Relaxed structures from a DFT study of the aqueous equilibrium [Co(H2O)6]³⁺ + C6H5O7³⁻ ⇌ [Co(C6H5O7)(H2O)3] + 3 H2O; ligand, in any protonation state: citrate

They can include metastable forms and fragments. Learned potentials proposed many of the starting structures.

A dissolved species (6 C, 1 Co, 11 H and 10 O atoms, singlet), relaxed in B3LYP-D4 in a continuum of water:
28
pbc="F F F"
Co 0.273 -0.364 1.356
O -0.053 -0.733 -0.419
C -0.06 0.509 -1.108
C 1.385 0.957 -1.367
C 2.306 0.962 -0.156
O 1.925 0.429 0.965
O 3.436 1.455 -0.262
C -0.819 0.346 -2.435
C -2.209 -0.249 -2.304
O -3.134 0.05 -3.043
O -2.365 -1.166 -1.358
C -0.745 1.542 -0.183
O -0.647 1.238 1.078
O -1.303 2.557 -0.591
H 1.835 0.258 -2.091
H 1.416 1.957 -1.826
H -0.244 -0.345 -3.074
H -0.888 1.307 -2.959
O 0.525 0.072 3.276
O 1.224 -2.054 1.67
O -1.384 -1.293 1.863
H -1.496 -1.226 -0.835
H 0.534 1.033 3.427
H 1.372 -0.255 3.625
H 2.094 -2.045 1.234
H 0.753 -2.823 1.302
H -1.57 -1.189 2.812
H -2.161 -0.931 1.401

A dissolved species (6 C, 1 Co, 11 H and 10 O atoms, singlet), relaxed in B3LYP-D4 in a continuum of water:
28
pbc="F F F"
Co -0.743 0.499 -1.123
O 0.029 -0.782 -0.051
C 0.456 -0.132 1.139
C -0.745 0.069 2.072
C -1.962 0.743 1.453
O -2.035 0.917 0.169
O -2.894 1.093 2.187
C 1.53 -0.992 1.822
C 2.699 -1.378 0.934
O 3.83 -1.549 1.36
O 2.423 -1.57 -0.35
C 1.008 1.253 0.727
O 0.482 1.701 -0.376
O 1.836 1.878 1.382
H -1.083 -0.924 2.412
H -0.459 0.635 2.971
H 1.914 -0.489 2.718
H 1.059 -1.935 2.145
O 0.5 0.145 -2.603
O -1.515 1.939 -2.249
O -2.006 -0.807 -1.879
H 1.443 -1.344 -0.497
H 0.744 -0.795 -2.674
H 1.339 0.619 -2.46
H -2.373 2.232 -1.896
H -1.684 1.672 -3.169
H -1.817 -1.065 -2.798
H -1.977 -1.634 -1.364

A dissolved species (6 C, 1 Co, 11 H and 10 O atoms, singlet), relaxed in B3LYP-D4 in a continuum of water:
28
pbc="F F F"
Co 0.897 -0.482 -1.007
O 0.478 0.487 0.503
C -0.863 0.165 0.846
C -0.893 -1.18 1.583
C -0.167 -2.33 0.898
O 0.582 -2.113 -0.139
O -0.279 -3.471 1.361
C -1.436 1.279 1.735
C -1.308 2.679 1.164
O -2.128 3.56 1.368
O -0.214 2.922 0.453
C -1.653 0.029 -0.477
O -0.901 -0.303 -1.486
O -2.866 0.191 -0.565
H -0.399 -1.045 2.56
H -1.925 -1.499 1.788
H -0.878 1.278 2.686
H -2.49 1.082 1.967
O 2.794 -0.654 -0.526
O 1.291 -1.459 -2.689
O 1.368 1.178 -1.95
H 2.906 -1.312 0.183
H 1.559 1.01 -2.89
H 0.495 -1.878 -3.058
H 3.163 0.176 -0.175
H 1.929 -2.183 -2.558
H 0.636 1.821 -1.943
H 0.301 2.051 0.368

A dissolved species (6 C, 1 Co, 11 H and 10 O atoms, singlet), relaxed in B3LYP-D4 in a continuum of water:
28
pbc="F F F"
Co -0.668 1.275 0.044
O -0.553 -0.557 0.146
C 0.822 -0.898 0.029
C 1.521 -0.678 1.377
C 1.32 0.691 2.014
O 0.435 1.514 1.539
O 1.989 0.996 3.008
C 0.936 -2.365 -0.409
C 0.159 -2.714 -1.666
O 0.518 -3.577 -2.451
O -0.977 -2.055 -1.856
C 1.439 0.059 -1.019
O 0.804 1.19 -1.11
O 2.438 -0.211 -1.679
H 1.119 -1.413 2.094
H 2.602 -0.863 1.299
H 1.987 -2.645 -0.552
H 0.528 -2.996 0.398
O -2.256 1.298 1.2
O -0.729 3.252 -0.121
O -1.878 1.191 -1.502
H -1.073 -1.37 -1.113
H -2.081 1.758 2.04
H -2.491 0.387 1.452
H -1.63 3.618 -0.123
H -0.272 3.676 0.626
H -2.607 0.559 -1.375
H -1.402 0.879 -2.291

A dissolved species (6 C, 1 Co, 11 H and 10 O atoms, singlet), relaxed in B3LYP-D4 in a continuum of water:
28
pbc="F F F"
Co -0.673 0.48 -1.176
O -0.052 -0.788 0.007
C 0.428 -0.093 1.151
C -0.754 0.311 2.042
C -1.884 1.06 1.349
O -1.925 1.136 0.055
O -2.78 1.567 2.036
C 1.397 -1.002 1.921
C 2.532 -1.571 1.089
O 3.635 -1.818 1.55
O 2.253 -1.834 -0.181
C 1.131 1.187 0.641
O 0.668 1.598 -0.504
O 2.015 1.772 1.26
H -1.202 -0.609 2.453
H -0.417 0.914 2.898
H 1.818 -0.473 2.784
H 0.826 -1.865 2.303
O 0.535 -0.123 -2.602
O -1.271 1.907 -2.42
O -2.066 -0.735 -1.856
H 1.303 -1.524 -0.364
H 0.685 -1.085 -2.588
H 1.415 0.278 -2.491
H -2.073 2.339 -2.078
H -1.505 1.585 -3.308
H -1.863 -1.128 -2.723
H -2.177 -1.488 -1.248

A dissolved species (6 C, 1 Co, 11 H and 10 O atoms, singlet), relaxed in B3LYP-D4 in a continuum of water:
28
pbc="F F F"
Co 1.149 0.799 0.334
O 0.195 -0.759 0.103
C -1.158 -0.392 -0.132
C -1.837 -0.052 1.201
C -1.112 0.959 2.079
O 0.106 1.312 1.805
O -1.687 1.412 3.076
C -1.883 -1.556 -0.824
C -1.208 -2.069 -2.082
O -1.827 -2.537 -3.026
O 0.118 -2.029 -2.093
C -1.137 0.876 -1.017
O -0.052 1.579 -0.87
O -2.056 1.201 -1.763
H -2.865 0.306 1.043
H -1.908 -0.979 1.795
H -2.917 -1.278 -1.061
H -1.918 -2.404 -0.119
O 2.392 -0.061 1.595
O 2.375 0.391 -1.145
O 2.118 2.523 0.517
H 0.425 -1.574 -1.239
H 3.245 -0.317 1.203
H 2.004 -0.887 1.936
H 2.538 -0.562 -1.258
H 1.992 0.688 -1.99
H 3.081 2.422 0.612
H 1.824 2.99 1.319

A dissolved species (6 C, 1 Co, 11 H and 10 O atoms, quintet), relaxed in B3LYP-D4 in a continuum of water:
28
pbc="F F F"
Co -1.29 0.949 1.266
O -0.416 0.409 -0.283
C 0.981 0.207 -0.235
C 1.314 -1.216 -0.708
C 0.7 -2.319 0.114
O 0.358 -2.227 1.284
O 0.605 -3.46 -0.561
C 1.672 1.25 -1.15
C 1.12 1.336 -2.562
O -0.189 1.163 -2.706
O 1.818 1.602 -3.527
C 1.483 0.451 1.213
O 0.584 0.861 2.033
O 2.673 0.28 1.498
H 2.406 -1.37 -0.671
H 1.013 -1.348 -1.757
H 1.525 2.25 -0.708
H 2.751 1.064 -1.207
O -1.664 -0.73 2.363
O -1.878 2.498 1.938
O -3.094 0.58 0.149
H -2.499 -1.176 2.141
H -3.039 -0.223 -0.395
H -1.772 3.329 1.444
H -3.892 0.469 0.693
H -0.576 0.902 -1.815
H -0.946 -1.366 2.128
H 0.254 -4.162 0.021

A dissolved species (6 C, 1 Co, 9 H and 9 O atoms, quintet), relaxed in B3LYP-D4 in a continuum of water:
25
pbc="F F F"
Co 0.439 -0.915 -1.478
O -0.684 -0.511 -0.032
C -0.229 0.684 0.531
C -0.801 0.882 1.934
C -0.394 -0.192 2.911
O 0.431 -1.061 2.697
O -1.041 -0.084 4.075
C -0.677 1.863 -0.375
C -0.387 1.797 -1.874
O -0.574 2.807 -2.555
O 0.02 0.684 -2.426
C 1.336 0.638 0.546
O 1.839 -0.217 -0.289
O 1.992 1.391 1.256
H -0.486 1.852 2.349
H -1.9 0.907 1.88
H -1.773 1.95 -0.288
H -0.252 2.802 0.008
O -0.758 -2.513 -1.893
O 1.853 -1.729 -2.74
H -0.739 -0.783 4.686
H -0.36 -3.364 -2.144
H -1.476 -2.711 -1.267
H 2.783 -1.494 -2.583
H 1.837 -2.683 -2.928

A dissolved species (6 C, 1 Co, 9 H and 9 O atoms, quintet), relaxed in B3LYP-D4 in a continuum of water:
25
pbc="F F F"
Co -1.862 -0.504 0.816
O 0.008 0.501 0.996
C 0.65 0.293 -0.279
C 2.162 0.51 -0.15
C 2.793 -0.389 0.888
O 2.181 -0.785 1.871
O 4.068 -0.72 0.743
C 0.059 1.315 -1.258
C -1.455 1.517 -1.284
O -2.231 0.81 -0.512
O -1.919 2.363 -2.049
C 0.343 -1.164 -0.741
O -0.733 -1.686 -0.242
O 1.077 -1.736 -1.539
H 2.643 0.383 -1.128
H 2.346 1.548 0.177
H 0.488 2.302 -1.027
H 0.377 1.069 -2.283
O -2.162 -0.658 2.561
O -3.537 -1.631 0.221
H 0.564 0.039 1.669
H 4.451 -0.374 -0.084
H -2.476 0.107 3.074
H -4.377 -1.143 0.247
H -3.458 -1.965 -0.689

A dissolved species (6 C, 1 Co, 13 H and 11 O atoms, quintet), relaxed in B3LYP-D4 in a continuum of water:
31
pbc="F F F"
Co -0.156 -2.051 0.901
O -0.693 2.021 0.274
C -0.224 1.356 -0.903
C 0.361 2.418 -1.844
C 1.494 3.247 -1.27
O 1.398 3.593 0.012
O 2.441 3.628 -1.936
C -1.404 0.633 -1.614
C -1.959 -0.49 -0.752
O -1.227 -1.561 -0.702
O -2.997 -0.34 -0.091
C 0.821 0.285 -0.501
O 0.671 -0.183 0.69
O 1.654 -0.116 -1.321
H 0.707 1.953 -2.773
H -0.447 3.124 -2.103
H -2.182 1.382 -1.814
H -1.039 0.218 -2.564
O 1.264 -2.174 2.503
O -1.572 -1.136 2.198
O 1.363 -2.701 -0.452
O -0.731 -3.718 1.263
H -0.413 -4.178 2.058
H 2.11 -3.097 0.027
H -1.225 -0.322 2.598
H 0.853 -2.294 3.375
H 1.724 -1.886 -0.878
H -0.609 1.396 1.019
H 0.583 3.176 0.403
H -2.324 -0.847 1.635
H 1.757 -1.337 2.563

A dissolved species with 12 outer waters (6 C, 1 Co, 35 H and 22 O atoms, singlet), relaxed in B3LYP-D4 in a continuum of water:
64
pbc="F F F"
Co 0.733 -0.459 0.185
O 0.716 -1.147 -1.55
C 0.903 -0.047 -2.435
C 2.395 0.3 -2.519
C 3.097 0.446 -1.175
O 2.466 0.235 -0.076
O 4.3 0.767 -1.152
C 0.334 -0.43 -3.811
C -1.126 -0.839 -3.758
O -1.938 -0.551 -4.625
O -1.487 -1.561 -2.704
C 0.122 1.148 -1.84
O -0.053 1.075 -0.565
O -0.303 2.079 -2.53
H 2.914 -0.506 -3.062
H 2.555 1.226 -3.091
H 0.903 -1.296 -4.188
H 0.45 0.393 -4.526
O 0.758 0.441 1.922
O 1.522 -2.071 0.959
O -1 -1.233 0.512
H -0.695 -1.603 -2.06
H -0.146 0.577 2.337
H 1.395 0.038 2.554
H 2.179 -1.794 1.652
H 2.018 -2.566 0.253
H -1.043 -1.676 1.411
H -1.73 -0.556 0.474
O 5.115 0.259 1.516
H 4.844 0.493 0.596
H 5.461 1.081 1.894
O -2.968 2.38 -1.542
H -3.434 1.846 -2.229
H -2.043 2.427 -1.861
O 2.981 -0.847 2.84
H 3.292 -1.258 3.661
H 3.774 -0.424 2.417
O -4.267 0.675 -3.339
H -4.403 -0.04 -2.682
H -3.561 0.316 -3.91
O -1.022 -2.51 2.838
H -1.261 -1.92 3.597
H -0.085 -2.722 2.965
O -4.082 -1.379 -1.43
H -4.601 -2.197 -1.377
H -3.228 -1.631 -1.834
O -1.113 3.749 2.601
H -0.188 3.647 2.264
H -1.028 4.218 3.444
O -1.802 -0.748 4.781
H -1.779 0.021 4.162
H -1.121 -0.56 5.445
O -1.656 1.09 2.779
H -2.262 0.879 2.037
H -1.548 2.075 2.775
O 2.556 -3.094 -1.293
H 2.219 -3.967 -1.543
H 1.889 -2.445 -1.632
O -3.087 0.454 0.42
H -3.621 -0.214 -0.06
H -2.983 1.191 -0.236
O 1.374 3.172 1.562
H 2.117 3.398 2.141
H 1.279 2.198 1.641
